Relaxed crystal structures

AgCu2I3 (Imm2), relaxed in r2SCAN+rVV10:
{"group": "Imm2", "cell": {"a": 4.292, "b": 13.065, "c": 6.221}, "sites": [["Ag", "2a", 0, 0, 0], ["Cu", "4d", 0, 0.3308, 0.013], ["I", "2b", 0, 0.5, 0.7962], ["I", "4d", 0, 0.1777, 0.747]]}

LiCu2I3 (Imm2), relaxed in r2SCAN+rVV10:
{"group": "Imm2", "cell": {"a": 4.29, "b": 12.943, "c": 6.112}, "sites": [["Li", "2a", 0, 0, 0], ["Cu", "4d", 0, 0.3318, 0.0031], ["I", "2b", 0, 0.5, 0.7702], ["I", "4d", 0, 0.1726, 0.7432]]}

Li2CuI3 (Imm2), relaxed in r2SCAN+rVV10:
{"group": "Imm2", "cell": {"a": 4.361, "b": 13.209, "c": 6.252}, "sites": [["Cu", "2a", 0, 0, 0], ["Li", "4d", 0, 0.3351, 0.9974], ["I", "2b", 0, 0.5, 0.7314], ["I", "4d", 0, 0.1614, 0.7586]]}

AgIn2I3 (R-3), relaxed in r2SCAN+rVV10:
{"group": "R-3", "cell": {"a": 10.383, "c": 19.53}, "sites": [["In", "18f", 0.0401, 0.4111, 0.073], ["Ag", "3a", 0, 0, 0], ["Ag", "6c", 0, 0, 0.1565], ["I", "3b", 0, 0, 0.5], ["I", "6c", 0, 0, 0.2983], ["I", "18f", -0.0024, 0.2462, 0.9091]]}

LiAg2I3 (Imm2), relaxed in r2SCAN+rVV10:
{"group": "Imm2", "cell": {"a": 4.587, "b": 13.671, "c": 6.429}, "sites": [["Li", "2a", 0, 0, 0], ["Ag", "4d", 0, 0.3345, 0.9948], ["I", "2b", 0, 0.5, 0.7313], ["I", "4d", 0, 0.1624, 0.7517]]}

LiCu2I3 (P3m1), relaxed in r2SCAN+rVV10:
{"group": "P3m1", "cell": {"a": 4.282, "c": 10.624}, "sites": [["Li", "1a", 0, 0, 0], ["I", "1a", 0, 0, 0.2574], ["Cu", "1b", "1/3", "2/3", 0.3359], ["I", "1b", "1/3", "2/3", 0.5799], ["Cu", "1c", "2/3", "1/3", 0.6565], ["I", "1c", "2/3", "1/3", 0.9027]]}

LiCu2I3 (Cmc21), relaxed in r2SCAN+rVV10:
{"group": "Cmc2_1", "cell": {"a": 12.916, "b": 7.458, "c": 7.066}, "sites": [["Li", "4a", 0, 0.3296, 0], ["Cu", "8b", 0.3311, 0.3354, 0.0025], ["I", "4a", 0, 0.3205, 0.3855], ["I", "8b", 0.3267, 0.3401, 0.3692]]}
